Relaxed structures from a DFT study of Nb on Mo's site at the top of the slip by 1/2[1-11] on (110) in Mo (Im-3m)

They can include metastable forms and reference structures, such as a clean host or a free molecule. Learned potentials proposed many of the starting structures, and made any amorphous part.

A guest at one site (Mo119Nb), relaxed in r2SCAN with the slip held:
120
Lattice="7.2765 -5.1453 0 1.8191 10.2905 0 0.4548 -1.2863 22.4573" pbc="T T T"
Mo 5.458 -3.859 1.024
Mo 1.819 -1.286 1.024
Mo 4.547 -1.287 1.025
Mo 7.277 -1.286 1.023
Mo 0.909 1.286 1.024
Mo 3.639 1.287 1.024
Mo 6.367 1.286 1.026
Mo 2.728 3.859 1.024
Mo 5.457 3.859 1.022
Mo 8.186 3.859 1.024
Mo 1.819 6.432 1.022
Mo 4.548 6.431 1.025
Mo 3.638 -2.572 3.248
Mo 6.367 -2.573 3.25
Mo 2.728 0 3.25
Mo 5.458 0 3.248
Mo 7.276 2.572 3.247
Mo 3.639 5.146 3.248
Mo 7.277 -5.145 3.251
Mo 8.187 -0.001 3.252
Mo 1.819 2.573 3.25
Mo 4.547 2.573 3.251
Mo 6.368 5.145 3.252
Mo 2.728 7.718 3.251
Mo 5.457 -3.858 5.475
Mo 1.822 -1.287 5.476
Mo 4.548 -1.286 5.478
Mo 7.274 -1.285 5.476
Mo 0.909 1.287 5.478
Mo 3.638 1.286 5.475
Mo 6.367 1.288 5.477
Mo 2.726 3.856 5.482
Mo 5.458 3.859 5.478
Mo 8.189 3.862 5.482
Mo 1.819 6.432 5.476
Mo 4.548 6.43 5.477
Mo 7.275 -5.155 7.692
Mo 3.644 -2.575 7.691
Mo 6.369 -2.574 7.704
Mo 2.727 0.002 7.703
Mo 5.452 0.002 7.69
Mo 8.182 0.004 7.697
Mo 1.821 2.582 7.692
Mo 4.546 2.574 7.697
Mo 7.274 2.569 7.697
Mo 3.64 5.149 7.697
Mo 6.369 5.143 7.697
Mo 2.732 7.714 7.697
Mo 5.436 -3.86 9.935
Mo 1.836 -1.336 9.913
Mo 4.547 -1.286 9.918
Mo 7.259 -1.236 9.914
Mo 3.66 1.29 9.934
Mo 6.358 1.294 9.915
Mo 8.184 3.843 9.921
Mo 2.73 3.875 9.921
Mo 5.458 3.859 9.919
Mo 1.819 6.431 9.925
Mo 4.556 6.424 9.916
Nb 0.911 1.286 9.979
Mo 1.366 3.843 12.347
Mo 2.271 9.021 12.347
Mo 6.804 -3.867 12.407
Mo 3.181 -1.279 12.352
Mo 5.914 -1.294 12.351
Mo 2.291 1.296 12.406
Mo 5.012 1.282 12.361
Mo 7.733 1.284 12.351
Mo 4.096 3.859 12.351
Mo 6.819 3.859 12.352
Mo 3.182 6.433 12.351
Mo 5.904 6.434 12.361
Mo 4.996 -2.566 14.586
Mo 7.728 -2.567 14.591
Mo 1.368 -0.006 14.592
Mo 4.1 -0.006 14.585
Mo 6.826 -0.003 14.575
Mo 3.184 2.573 14.58
Mo 5.915 2.573 14.577
Mo 8.64 2.573 14.574
Mo 2.275 5.144 14.574
Mo 5 5.145 14.578
Mo 7.73 5.145 14.58
Mo 4.089 7.721 14.574
Mo 6.819 -3.859 16.803
Mo 3.183 -1.287 16.805
Mo 5.913 -1.286 16.804
Mo 2.276 1.287 16.802
Mo 5.003 1.286 16.799
Mo 7.732 1.286 16.797
Mo 1.366 3.859 16.8
Mo 4.095 3.86 16.8
Mo 6.821 3.858 16.8
Mo 3.183 6.432 16.798
Mo 5.911 6.432 16.798
Mo 2.273 9.005 16.799
Mo 5.002 -2.573 19.029
Mo 7.732 -2.572 19.029
Mo 1.363 -0.001 19.03
Mo 4.093 0 19.029
Mo 6.822 0 19.028
Mo 3.184 2.572 19.03
Mo 5.913 2.573 19.027
Mo 8.641 2.572 19.029
Mo 2.274 5.146 19.028
Mo 5.002 5.145 19.028
Mo 7.731 5.146 19.028
Mo 4.093 7.718 19.028
Mo 6.821 -3.859 21.255
Mo 3.183 -1.287 21.255
Mo 5.913 -1.286 21.254
Mo 2.274 1.287 21.254
Mo 5.003 1.286 21.256
Mo 7.732 1.287 21.253
Mo 1.364 3.859 21.255
Mo 4.093 3.859 21.252
Mo 6.821 3.859 21.254
Mo 3.183 6.431 21.255
Mo 5.912 6.432 21.254
Mo 2.274 9.005 21.253

A guest at one site (Mo119Nb), relaxed in r2SCAN with the slip held:
120
Lattice="7.2765 -5.1453 0 1.8191 10.2905 0 0.4548 -1.2863 22.4573" pbc="T T T"
Mo 5.458 -3.859 1.022
Mo 1.819 -1.286 1.022
Mo 4.548 -1.287 1.021
Mo 7.277 -1.287 1.024
Mo 0.91 1.286 1.023
Mo 3.638 1.287 1.024
Mo 6.367 1.286 1.022
Mo 2.729 3.86 1.022
Mo 5.458 3.858 1.024
Mo 8.186 3.859 1.023
Mo 1.818 6.432 1.024
Mo 4.547 6.432 1.021
Mo 7.276 -5.145 3.247
Mo 3.638 -2.573 3.245
Mo 6.366 -2.572 3.247
Mo 2.731 -0.001 3.246
Mo 5.458 0 3.249
Mo 3.638 5.145 3.249
Mo 6.365 5.147 3.247
Mo 2.73 7.717 3.247
Mo 8.186 0 3.251
Mo 1.819 2.571 3.254
Mo 4.548 2.573 3.25
Mo 7.277 2.574 3.254
Mo 5.452 -3.855 5.474
Mo 1.824 -1.29 5.474
Mo 4.548 -1.288 5.473
Mo 7.276 -1.284 5.479
Mo 0.916 1.294 5.465
Mo 3.642 1.286 5.479
Mo 6.364 1.283 5.48
Mo 2.731 3.863 5.48
Mo 5.453 3.86 5.478
Mo 8.179 3.851 5.465
Mo 1.82 6.429 5.479
Mo 4.547 6.434 5.473
Nb 7.276 -5.145 7.707
Mo 3.638 -2.573 7.707
Mo 6.362 -2.557 7.705
Mo 2.749 -0.001 7.702
Mo 5.453 -0.006 7.702
Mo 8.186 0 7.703
Mo 1.827 2.581 7.703
Mo 4.548 2.573 7.702
Mo 7.269 2.564 7.703
Mo 6.347 5.146 7.701
Mo 3.643 5.151 7.703
Mo 2.733 7.702 7.705
Mo 5.454 -3.858 9.94
Mo 1.823 -1.287 9.939
Mo 4.551 -1.291 9.933
Mo 7.277 -1.287 9.924
Mo 3.645 1.282 9.924
Mo 6.362 1.283 9.922
Mo 2.733 3.863 9.922
Mo 5.451 3.863 9.924
Mo 1.818 6.432 9.924
Mo 4.545 6.436 9.933
Mo 0.924 1.288 9.952
Mo 8.172 3.858 9.952
Mo 6.815 -3.865 12.371
Mo 3.184 -1.286 12.364
Mo 5.911 -1.286 12.357
Mo 2.273 1.293 12.361
Mo 5.002 1.285 12.352
Mo 7.733 1.286 12.353
Mo 1.362 3.859 12.352
Mo 4.093 3.86 12.352
Mo 6.822 3.852 12.36
Mo 3.184 6.432 12.357
Mo 5.912 6.431 12.365
Mo 2.28 9.01 12.372
Mo 5.002 -2.572 14.58
Mo 7.73 -2.572 14.578
Mo 1.365 0 14.581
Mo 4.093 0 14.577
Mo 6.822 0 14.575
Mo 3.183 2.573 14.576
Mo 5.912 2.572 14.576
Mo 8.642 2.572 14.578
Mo 2.274 5.145 14.575
Mo 5.003 5.145 14.576
Mo 7.731 5.146 14.582
Mo 4.094 7.718 14.581
Mo 6.822 -3.859 16.799
Mo 3.183 -1.286 16.799
Mo 5.912 -1.286 16.799
Mo 2.274 1.287 16.799
Mo 5.003 1.286 16.798
Mo 7.731 1.286 16.798
Mo 1.364 3.859 16.797
Mo 4.093 3.859 16.798
Mo 6.821 3.858 16.798
Mo 3.184 6.431 16.798
Mo 5.912 6.432 16.8
Mo 2.274 9.004 16.8
Mo 5.003 -2.573 19.027
Mo 7.731 -2.572 19.027
Mo 1.364 0 19.027
Mo 4.094 0.001 19.028
Mo 6.822 0 19.026
Mo 3.183 2.573 19.026
Mo 5.912 2.573 19.027
Mo 8.641 2.572 19.027
Mo 2.274 5.145 19.027
Mo 5.002 5.145 19.026
Mo 7.731 5.145 19.028
Mo 4.093 7.718 19.027
Mo 6.822 -3.859 21.252
Mo 3.184 -1.286 21.252
Mo 5.913 -1.286 21.253
Mo 2.274 1.286 21.253
Mo 5.002 1.286 21.251
Mo 7.731 1.286 21.252
Mo 1.364 3.859 21.251
Mo 4.093 3.859 21.253
Mo 6.822 3.859 21.252
Mo 3.183 6.431 21.252
Mo 5.912 6.432 21.253
Mo 2.274 9.004 21.252

A guest at one site (Mo119Nb), relaxed in r2SCAN with the slip held:
120
Lattice="7.2765 -5.1453 0 1.8191 10.2905 0 0.4548 -1.2863 22.4573" pbc="T T T"
Mo 5.455 -3.858 1.019
Mo 1.821 -1.288 1.019
Mo 4.548 -1.286 1.018
Mo 7.275 -1.285 1.019
Mo 0.91 1.286 1.019
Mo 3.64 1.285 1.019
Mo 6.367 1.287 1.022
Mo 2.728 3.857 1.026
Mo 5.457 3.859 1.023
Mo 8.187 3.86 1.026
Mo 1.819 6.432 1.024
Mo 4.547 6.431 1.023
Mo 7.27 -5.154 3.236
Mo 3.639 -2.572 3.245
Mo 6.363 -2.57 3.245
Mo 2.733 -0.003 3.245
Mo 5.457 -0.001 3.245
Mo 1.826 2.582 3.236
Mo 8.185 0.003 3.251
Mo 4.551 2.573 3.25
Mo 7.274 2.569 3.252
Mo 3.641 5.149 3.251
Mo 6.364 5.145 3.25
Mo 2.73 7.715 3.251
Mo 5.438 -3.857 5.481
Mo 1.826 -1.304 5.483
Mo 4.548 -1.286 5.483
Mo 7.269 -1.269 5.483
Nb 0.909 1.287 5.484
Mo 3.658 1.285 5.482
Mo 6.363 1.281 5.482
Mo 2.735 3.867 5.483
Mo 5.457 3.859 5.483
Mo 8.18 3.851 5.483
Mo 1.819 6.432 5.482
Mo 4.552 6.437 5.483
Mo 7.268 -5.153 7.723
Mo 3.637 -2.571 7.713
Mo 6.362 -2.57 7.715
Mo 2.733 -0.002 7.714
Mo 5.458 -0.001 7.713
Mo 8.184 0.003 7.707
Mo 1.827 2.581 7.723
Mo 4.552 2.572 7.708
Mo 7.274 2.569 7.706
Mo 3.641 5.149 7.706
Mo 6.363 5.146 7.708
Mo 2.73 7.715 7.707
Mo 5.452 -3.855 9.934
Mo 1.819 -1.286 9.932
Mo 4.548 -1.287 9.934
Mo 7.277 -1.286 9.932
Mo 0.909 1.286 9.935
Mo 3.643 1.283 9.933
Mo 6.368 1.286 9.928
Mo 2.727 3.859 9.921
Mo 5.457 3.859 9.926
Mo 8.188 3.859 9.921
Mo 1.819 6.432 9.925
Mo 4.546 6.432 9.928
Mo 6.821 -3.859 12.36
Mo 3.184 -1.286 12.361
Mo 5.912 -1.286 12.36
Mo 2.274 1.286 12.359
Mo 5.003 1.287 12.36
Mo 7.731 1.287 12.356
Mo 1.365 3.86 12.354
Mo 4.094 3.857 12.355
Mo 6.821 3.861 12.355
Mo 3.184 6.43 12.356
Mo 5.911 6.431 12.36
Mo 2.273 9.004 12.354
Mo 5.002 -2.572 14.577
Mo 7.732 -2.572 14.576
Mo 1.364 0 14.577
Mo 4.093 0 14.577
Mo 6.823 -0.001 14.576
Mo 3.183 2.573 14.576
Mo 5.913 2.573 14.576
Mo 8.64 2.572 14.575
Mo 2.274 5.145 14.575
Mo 5.002 5.145 14.576
Mo 7.732 5.145 14.576
Mo 4.092 7.718 14.576
Mo 6.822 -3.859 16.797
Mo 3.183 -1.286 16.797
Mo 5.913 -1.286 16.797
Mo 2.274 1.286 16.797
Mo 5.003 1.287 16.797
Mo 7.731 1.287 16.796
Mo 1.365 3.859 16.797
Mo 4.093 3.859 16.796
Mo 6.822 3.859 16.797
Mo 3.183 6.431 16.797
Mo 5.912 6.431 16.797
Mo 2.274 9.004 16.796
Mo 5.003 -2.573 19.025
Mo 7.732 -2.573 19.025
Mo 1.364 0 19.025
Mo 4.093 0 19.025
Mo 6.822 0 19.026
Mo 3.184 2.573 19.026
Mo 5.912 2.573 19.024
Mo 8.641 2.573 19.025
Mo 2.274 5.145 19.024
Mo 5.002 5.145 19.026
Mo 7.731 5.145 19.025
Mo 4.093 7.718 19.025
Mo 5.912 -1.286 21.249
Mo 5.912 6.432 21.249
Mo 6.822 -3.859 21.25
Mo 3.183 -1.286 21.25
Mo 2.274 1.286 21.252
Mo 5.002 1.287 21.252
Mo 7.731 1.286 21.25
Mo 1.365 3.859 21.253
Mo 4.093 3.859 21.25
Mo 6.822 3.859 21.252
Mo 3.183 6.432 21.252
Mo 2.274 9.004 21.252

A guest at one site (Mo119Nb), relaxed in r2SCAN with the slip held:
120
Lattice="7.2765 -5.1453 0 1.8191 10.2905 0 0.4548 -1.2863 22.4573" pbc="T T T"
Mo 5.453 -3.856 1.017
Mo 1.823 -1.29 1.017
Mo 4.547 -1.287 1.018
Mo 7.276 -1.283 1.023
Mo 0.916 1.296 1.008
Mo 3.641 1.286 1.022
Mo 6.364 1.282 1.024
Mo 8.18 3.85 1.008
Mo 2.732 3.863 1.024
Mo 5.454 3.859 1.022
Mo 1.82 6.429 1.023
Mo 4.548 6.432 1.018
Nb 7.277 -5.145 3.253
Mo 3.638 -2.573 3.253
Mo 6.36 -2.555 3.253
Mo 2.747 -0.001 3.253
Mo 5.453 -0.005 3.253
Mo 8.186 0 3.253
Mo 1.825 2.581 3.253
Mo 4.548 2.573 3.253
Mo 7.271 2.564 3.253
Mo 6.348 5.146 3.253
Mo 3.643 5.151 3.253
Mo 2.736 7.7 3.253
Mo 5.454 -3.856 5.491
Mo 1.823 -1.289 5.491
Mo 4.548 -1.287 5.491
Mo 7.275 -1.283 5.486
Mo 0.916 1.296 5.499
Mo 3.641 1.287 5.486
Mo 6.364 1.282 5.484
Mo 8.179 3.85 5.5
Mo 2.732 3.863 5.484
Mo 5.455 3.859 5.486
Mo 1.82 6.428 5.486
Mo 4.548 6.432 5.491
Mo 7.277 -5.145 7.712
Mo 3.638 -2.573 7.713
Mo 6.366 -2.571 7.711
Mo 2.731 -0.001 7.711
Mo 5.457 0.001 7.708
Mo 8.186 0 7.707
Mo 1.818 2.572 7.705
Mo 4.548 2.573 7.707
Mo 7.278 2.574 7.705
Mo 3.638 5.144 7.708
Mo 6.365 5.147 7.711
Mo 2.73 7.716 7.711
Mo 5.458 -3.859 9.929
Mo 1.819 -1.286 9.929
Mo 4.549 -1.286 9.929
Mo 7.277 -1.286 9.926
Mo 0.91 1.288 9.927
Mo 3.637 1.288 9.927
Mo 6.367 1.286 9.93
Mo 2.73 3.859 9.93
Mo 5.458 3.857 9.926
Mo 8.185 3.858 9.927
Mo 1.819 6.431 9.926
Mo 4.547 6.431 9.93
Mo 6.822 -3.86 12.355
Mo 3.183 -1.287 12.356
Mo 5.913 -1.286 12.356
Mo 2.275 1.286 12.356
Mo 5.003 1.285 12.357
Mo 7.731 1.287 12.358
Mo 1.364 3.858 12.357
Mo 4.093 3.86 12.357
Mo 6.821 3.86 12.355
Mo 3.182 6.431 12.355
Mo 5.912 6.433 12.356
Mo 2.274 9.005 12.356
Mo 5.003 -2.573 14.574
Mo 7.732 -2.573 14.576
Mo 1.365 0 14.575
Mo 4.093 0 14.576
Mo 6.822 0 14.575
Mo 3.184 2.572 14.575
Mo 5.912 2.573 14.575
Mo 8.64 2.573 14.575
Mo 2.274 5.145 14.576
Mo 5.002 5.145 14.574
Mo 7.731 5.146 14.575
Mo 4.093 7.718 14.575
Mo 6.822 -3.859 16.795
Mo 3.184 -1.286 16.795
Mo 5.913 -1.286 16.796
Mo 2.274 1.286 16.796
Mo 5.003 1.286 16.794
Mo 7.731 1.287 16.796
Mo 1.364 3.859 16.794
Mo 4.093 3.859 16.796
Mo 6.821 3.859 16.795
Mo 3.183 6.432 16.795
Mo 5.912 6.432 16.795
Mo 2.274 9.004 16.795
Mo 5.003 -2.573 19.022
Mo 7.732 -2.573 19.025
Mo 1.365 0 19.024
Mo 4.093 0.001 19.025
Mo 6.821 -0.001 19.023
Mo 3.184 2.573 19.023
Mo 5.913 2.572 19.025
Mo 8.64 2.572 19.024
Mo 2.273 5.146 19.025
Mo 5.002 5.145 19.022
Mo 7.731 5.145 19.023
Mo 4.093 7.718 19.023
Mo 6.82 -3.858 21.247
Mo 3.185 -1.287 21.247
Mo 6.82 3.86 21.247
Mo 3.185 6.43 21.247
Mo 5.912 6.432 21.246
Mo 2.274 9.004 21.247
Mo 5.913 -1.286 21.25
Mo 2.273 1.285 21.254
Mo 5.003 1.286 21.252
Mo 7.732 1.288 21.254
Mo 1.365 3.859 21.252
Mo 4.093 3.858 21.25

A guest at one site (Mo119Nb), relaxed in r2SCAN with the slip held:
120
Lattice="7.2765 -5.1453 0 1.8191 10.2905 0 0.4548 -1.2863 22.4573" pbc="T T T"
Mo 5.439 -3.858 1.026
Mo 1.826 -1.304 1.026
Mo 4.548 -1.286 1.026
Mo 7.269 -1.269 1.026
Nb 0.91 1.286 1.025
Mo 3.657 1.285 1.026
Mo 6.363 1.281 1.026
Mo 2.735 3.867 1.026
Mo 5.457 3.859 1.026
Mo 8.18 3.85 1.026
Mo 1.819 6.432 1.026
Mo 4.552 6.437 1.026
Mo 7.27 -5.155 3.27
Mo 3.639 -2.572 3.261
Mo 6.363 -2.57 3.261
Mo 2.733 -0.003 3.261
Mo 5.457 -0.001 3.261
Mo 8.185 0.003 3.256
Mo 1.826 2.582 3.27
Mo 4.551 2.573 3.256
Mo 7.274 2.569 3.255
Mo 3.641 5.149 3.255
Mo 6.364 5.145 3.256
Mo 2.73 7.715 3.256
Mo 5.456 -3.858 5.489
Mo 1.821 -1.288 5.489
Mo 4.548 -1.286 5.491
Mo 7.275 -1.285 5.489
Mo 0.91 1.286 5.489
Mo 3.64 1.285 5.489
Mo 6.367 1.287 5.486
Mo 2.727 3.858 5.483
Mo 5.457 3.859 5.485
Mo 8.188 3.86 5.483
Mo 1.819 6.432 5.485
Mo 4.547 6.43 5.486
Mo 7.276 -5.145 7.707
Mo 3.638 -2.573 7.709
Mo 6.367 -2.573 7.708
Mo 2.728 0 7.709
Mo 5.457 0 7.709
Mo 8.187 0 7.706
Mo 1.819 2.573 7.707
Mo 4.547 2.573 7.706
Mo 7.276 2.572 7.709
Mo 3.638 5.146 7.709
Mo 6.368 5.144 7.706
Mo 2.728 7.718 7.706
Mo 5.458 -3.859 9.926
Mo 1.819 -1.287 9.927
Mo 4.548 -1.286 9.926
Mo 7.277 -1.286 9.927
Mo 0.909 1.286 9.927
Mo 3.638 1.287 9.927
Mo 6.367 1.287 9.926
Mo 2.728 3.859 9.927
Mo 5.458 3.859 9.929
Mo 8.186 3.858 9.926
Mo 1.819 6.432 9.929
Mo 4.549 6.43 9.926
Mo 6.822 -3.859 12.354
Mo 3.184 -1.286 12.355
Mo 5.912 -1.287 12.354
Mo 2.274 1.286 12.354
Mo 5.003 1.286 12.355
Mo 7.731 1.286 12.355
Mo 1.364 3.858 12.355
Mo 4.093 3.86 12.355
Mo 6.822 3.859 12.356
Mo 3.183 6.432 12.356
Mo 5.912 6.432 12.354
Mo 2.274 9.005 12.355
Mo 5.003 -2.573 14.573
Mo 7.732 -2.573 14.573
Mo 1.364 0 14.573
Mo 4.093 0 14.573
Mo 6.822 0 14.574
Mo 3.183 2.573 14.574
Mo 5.912 2.573 14.572
Mo 8.641 2.573 14.574
Mo 2.274 5.145 14.573
Mo 5.002 5.145 14.574
Mo 7.731 5.145 14.573
Mo 4.093 7.718 14.573
Mo 6.822 -3.859 16.793
Mo 3.184 -1.286 16.793
Mo 5.912 -1.286 16.793
Mo 2.274 1.286 16.794
Mo 5.002 1.287 16.795
Mo 7.731 1.286 16.793
Mo 1.365 3.859 16.795
Mo 4.093 3.859 16.793
Mo 6.822 3.858 16.795
Mo 3.183 6.432 16.795
Mo 5.912 6.432 16.792
Mo 2.274 9.004 16.795
Mo 5.002 -2.573 19.019
Mo 7.73 -2.571 19.021
Mo 1.364 0 19.02
Mo 4.095 -0.001 19.02
Mo 6.822 0.001 19.023
Mo 3.183 2.572 19.027
Mo 5.912 2.573 19.024
Mo 8.642 2.574 19.027
Mo 2.274 5.145 19.025
Mo 5.002 5.145 19.023
Mo 7.729 5.146 19.021
Mo 4.095 7.716 19.021
Mo 6.817 -3.856 21.245
Mo 3.188 -1.289 21.245
Mo 5.912 -1.287 21.246
Mo 2.28 1.296 21.237
Mo 5.912 6.432 21.246
Mo 2.267 8.995 21.237
Mo 5.005 1.287 21.251
Mo 7.729 1.282 21.252
Mo 1.364 3.862 21.251
Mo 4.096 3.863 21.252
Mo 6.819 3.859 21.251
Mo 3.185 6.429 21.251
